Relaxed point defects in Ti4BN2 (Cmcm)

Each is one defect in a periodic cell, named by the atoms that it adds and removes. Nearby atoms may have rearranged, and its site needn't be the most stable one. Unless it was free, the lattice is the bulk crystal's, which may come from another functional.

Mo in place of one Ti atom (B14MoN28Ti55), relaxed in r2SCAN:
98
Lattice="0 -9.8793 0 0 0 10.212 -10.6642 4.9397 0" pbc="T T T"
Ti 0 -9.877 0.008
Ti -7.62 -4.937 0.004
Ti -4.574 -4.937 0.002
Ti -1.528 -4.925 0.041
Ti -9.136 0.014 0.041
Ti -6.09 0.003 0.002
Ti -3.044 0.002 0.004
N -6.096 -6.282 0.643
N -3.046 -6.287 0.643
N 0 -6.279 0.635
N -7.619 -1.347 0.643
N -4.568 -1.342 0.643
N -1.522 -1.348 0.645
N -9.142 3.592 0.645
Ti -4.572 -7.608 1.184
Ti -1.521 -7.615 1.192
Ti -9.144 -2.676 1.192
Ti -6.092 -2.668 1.184
Ti -3.047 -2.669 1.181
Ti 0 -2.672 1.183
Ti -7.617 2.271 1.181
B 0 -8.861 2.553
Ti -9.138 -5.523 2.553
Ti -6.094 -5.514 2.553
Ti -3.064 -5.523 2.553
Mo 0 -5.474 2.553
B -7.615 -3.892 2.553
B -4.564 -3.894 2.553
B -1.526 -3.918 2.553
Ti -7.6 -0.583 2.553
Ti -4.571 -0.575 2.553
Ti -1.526 -0.583 2.553
B -9.138 1.021 2.553
B -6.1 1.045 2.553
B -3.049 1.048 2.553
Ti -4.572 -7.608 3.922
Ti -1.521 -7.615 3.914
Ti -9.144 -2.676 3.914
Ti -6.092 -2.668 3.922
Ti -3.047 -2.669 3.925
Ti 0 -2.672 3.923
Ti -7.617 2.271 3.925
N -6.096 -6.282 4.463
N -3.046 -6.287 4.463
N 0 -6.279 4.471
N -7.619 -1.347 4.463
N -4.568 -1.342 4.463
N -1.522 -1.348 4.461
N -9.142 3.592 4.461
Ti 0 -9.877 5.098
Ti -7.62 -4.937 5.102
Ti -4.574 -4.937 5.103
Ti -1.528 -4.925 5.065
Ti -9.136 0.014 5.065
Ti -6.09 0.003 5.103
Ti -3.044 0.002 5.102
N -1.523 -8.53 5.746
N -9.141 -3.591 5.746
N -6.095 -3.596 5.752
N -3.046 -3.598 5.756
N 0 -3.602 5.758
N -7.618 1.342 5.756
N -4.569 1.344 5.752
Ti -3.052 -7.211 6.289
Ti 0 -7.203 6.287
Ti -7.612 -2.272 6.289
Ti -4.568 -2.269 6.29
Ti -1.523 -2.268 6.292
Ti -9.141 2.672 6.292
Ti -6.096 2.671 6.29
B -7.619 -5.985 7.659
B -4.572 -5.985 7.659
B -1.526 -5.993 7.659
Ti -9.144 -4.357 7.659
Ti -6.096 -4.364 7.659
Ti -3.042 -4.369 7.659
Ti 0 -4.369 7.659
B -9.138 -1.054 7.659
B -6.092 -1.045 7.659
B -3.045 -1.045 7.659
B 0 -1.042 7.659
Ti -7.622 0.571 7.659
Ti -4.568 0.576 7.659
Ti -1.52 0.583 7.659
Ti -3.052 -7.211 9.029
Ti 0 -7.203 9.031
Ti -7.612 -2.272 9.029
Ti -4.568 -2.269 9.028
Ti -1.523 -2.268 9.026
Ti -9.141 2.672 9.026
Ti -6.096 2.671 9.028
N -1.523 -8.53 9.572
N -9.141 -3.591 9.572
N -6.095 -3.596 9.566
N -3.046 -3.598 9.562
N 0 -3.602 9.56
N -7.618 1.342 9.562
N -4.569 1.344 9.566

Mo in place of one B atom (B13MoN28Ti56), relaxed in r2SCAN:
98
Lattice="0 -9.8793 0 0 0 10.212 -10.6642 4.9397 0" pbc="T T T"
N -6.094 -6.284 0.646
N -3.074 -6.251 0.628
N -1.531 -1.375 0.608
N -10.662 -1.302 0.597
N -7.585 -1.311 0.628
N -4.565 -1.344 0.646
N -9.128 3.564 0.608
Ti -1.554 -7.541 1.099
Ti -9.105 -2.602 1.099
Ti -4.564 -7.604 1.18
Ti -6.095 -2.664 1.18
Ti -3.067 -2.688 1.17
Ti -10.662 2.25 1.156
Ti -7.593 2.252 1.17
Ti -6.128 -5.513 2.554
Ti -3.064 -5.501 2.554
Mo -10.662 -3.886 2.554
B -7.742 -3.88 2.554
B -4.613 -3.89 2.554
B -1.53 -3.877 2.554
Ti -1.576 -0.746 2.554
Ti -10.662 -0.597 2.554
Ti -7.595 -0.561 2.554
Ti -4.531 -0.574 2.554
B -6.046 1.05 2.554
B -9.129 1.062 2.554
B -2.917 1.059 2.554
Ti -9.083 4.194 2.554
Ti -4.563 -7.603 3.928
Ti -6.096 -2.664 3.928
Ti -3.067 -2.687 3.938
Ti -7.593 2.253 3.938
Ti -1.554 -7.541 4.009
Ti -9.105 -2.601 4.009
Ti -10.662 2.25 3.952
N -6.094 -6.283 4.462
N -3.074 -6.25 4.48
N -1.531 -1.374 4.5
N -10.662 -1.301 4.511
N -7.585 -1.311 4.48
N -4.565 -1.344 4.461
N -9.128 3.565 4.5
Ti -7.615 -4.946 5.13
Ti -4.589 -4.933 5.11
Ti -1.528 -4.922 5.114
Ti -9.132 0.018 5.114
Ti -6.07 0.007 5.11
Ti -3.044 -0.007 5.131
Ti -10.662 4.924 5.134
N -1.524 -8.529 5.781
N -9.135 -3.589 5.781
N -6.094 -3.59 5.755
N -3.058 -3.598 5.765
N -10.662 1.343 5.774
N -7.601 1.342 5.765
N -4.565 1.35 5.755
Ti -3.063 -7.198 6.307
Ti -10.662 -2.252 6.32
Ti -7.596 -2.259 6.307
Ti -4.575 -2.266 6.295
Ti -1.531 -2.289 6.313
Ti -9.128 2.651 6.313
Ti -6.084 2.674 6.295
B -7.609 -5.984 7.66
B -4.577 -5.98 7.66
B -1.53 -5.976 7.66
Ti -9.126 -4.369 7.66
Ti -6.096 -4.362 7.66
Ti -3.059 -4.369 7.66
B -9.129 -1.037 7.66
B -6.082 -1.04 7.66
B -3.05 -1.044 7.66
Ti -10.662 0.56 7.66
Ti -7.6 0.571 7.66
Ti -4.563 0.577 7.66
Ti -1.533 0.571 7.66
B -10.662 3.909 7.662
Ti -3.064 -7.199 9.013
Ti -10.662 -2.253 9
Ti -7.596 -2.259 9.013
Ti -4.574 -2.266 9.025
Ti -1.531 -2.289 9.007
Ti -9.128 2.651 9.007
Ti -6.085 2.673 9.025
N -1.524 -8.529 9.539
N -9.135 -3.589 9.539
N -10.662 1.343 9.546
N -6.094 -3.59 9.565
N -3.058 -3.598 9.554
N -7.601 1.341 9.555
N -4.565 1.35 9.565
Ti -7.615 -4.947 10.189
Ti -4.589 -4.933 10.21
Ti -1.528 -4.922 10.205
Ti -9.132 0.018 10.205
Ti -6.07 0.007 10.209
Ti -3.044 -0.007 10.188
Ti -10.662 4.922 10.184

Mo in place of one N atom (B14MoN27Ti56), relaxed in r2SCAN:
98
Lattice="0 -9.8793 0 0 0 10.212 -10.6642 4.9397 0" pbc="T T T"
N -6.079 -6.29 0.619
N -3.098 -6.321 0.621
N -7.561 -1.381 0.621
N -4.58 -1.35 0.618
N -1.539 -1.349 0.613
N -9.12 3.591 0.613
Ti -1.844 -7.883 1.127
Ti -8.815 -2.944 1.127
Ti -4.625 -7.638 1.16
Ti -6.034 -2.698 1.16
Ti -3.066 -2.664 1.153
Ti -10.662 2.282 1.164
Ti -7.593 2.276 1.153
Mo -10.661 -1.688 1.549
Ti -9.126 -5.565 2.539
Ti -6.072 -5.518 2.54
Ti -3.005 -5.486 2.523
B -10.662 -3.877 2.498
B -1.61 -3.68 2.548
Ti -4.587 -0.578 2.54
Ti -1.533 -0.626 2.539
Ti -7.655 -0.546 2.523
B -9.049 1.26 2.548
B -4.565 -3.895 2.567
B -6.094 1.045 2.567
B -7.585 -3.952 2.731
B -3.074 0.988 2.731
Ti -10.662 -0.117 2.924
Ti -4.541 -7.589 3.901
Ti -1.49 -7.565 3.913
Ti -9.169 -2.626 3.913
Ti -6.118 -2.649 3.901
Ti -3.082 -2.629 3.93
Ti -7.577 2.31 3.93
Ti -10.662 2.336 3.978
N -3.025 -6.247 4.438
N -7.634 -1.308 4.438
N -6.073 -6.26 4.451
N -4.586 -1.32 4.451
N -1.537 -1.316 4.481
N -9.122 3.624 4.481
N -10.662 -1.287 4.604
Ti -7.608 -4.897 5.027
Ti -3.052 0.042 5.027
Ti -10.662 -4.907 5.058
Ti -4.56 -4.912 5.059
Ti -6.099 0.028 5.059
Ti -1.551 -4.916 5.224
Ti -9.108 0.024 5.224
N -1.521 -8.52 5.727
N -9.138 -3.58 5.727
N -6.093 -3.578 5.723
N -3.061 -3.558 5.75
N -7.598 1.381 5.75
N -4.566 1.362 5.723
N -10.662 1.391 5.803
Ti -3.042 -7.197 6.268
Ti -10.662 -2.279 6.324
Ti -7.617 -2.257 6.268
Ti -4.586 -2.251 6.278
Ti -1.529 -2.244 6.304
Ti -9.13 2.696 6.304
Ti -6.073 2.689 6.278
B -1.528 -5.984 7.645
Ti -9.127 -4.383 7.62
Ti -6.084 -4.368 7.62
Ti -3.058 -4.357 7.639
B -9.132 -1.045 7.646
Ti -7.601 0.582 7.639
Ti -4.575 0.571 7.619
Ti -1.532 0.556 7.62
B -7.603 -5.991 7.703
B -4.568 -5.982 7.655
B -3.056 -1.051 7.704
B -6.092 -1.042 7.655
Ti -10.662 0.573 7.688
B -10.662 3.895 7.687
Ti -3.078 -7.22 8.975
Ti -7.581 -2.281 8.975
Ti -4.571 -2.289 8.997
Ti -1.524 -2.279 9.015
Ti -9.135 2.661 9.015
Ti -6.088 2.651 8.997
Ti -10.662 -2.304 9.071
N -1.548 -8.584 9.494
N -9.111 -3.645 9.494
N -6.073 -3.616 9.533
N -4.586 1.323 9.533
N -3.043 -3.612 9.553
N -10.662 1.315 9.587
N -7.616 1.328 9.553
Ti -7.57 -5.019 10.072
Ti -3.089 -0.079 10.072
Ti -4.566 -4.969 10.154
Ti -1.574 -4.942 10.168
Ti -9.085 -0.002 10.168
Ti -6.093 -0.029 10.154
Ti -10.662 4.905 10.169
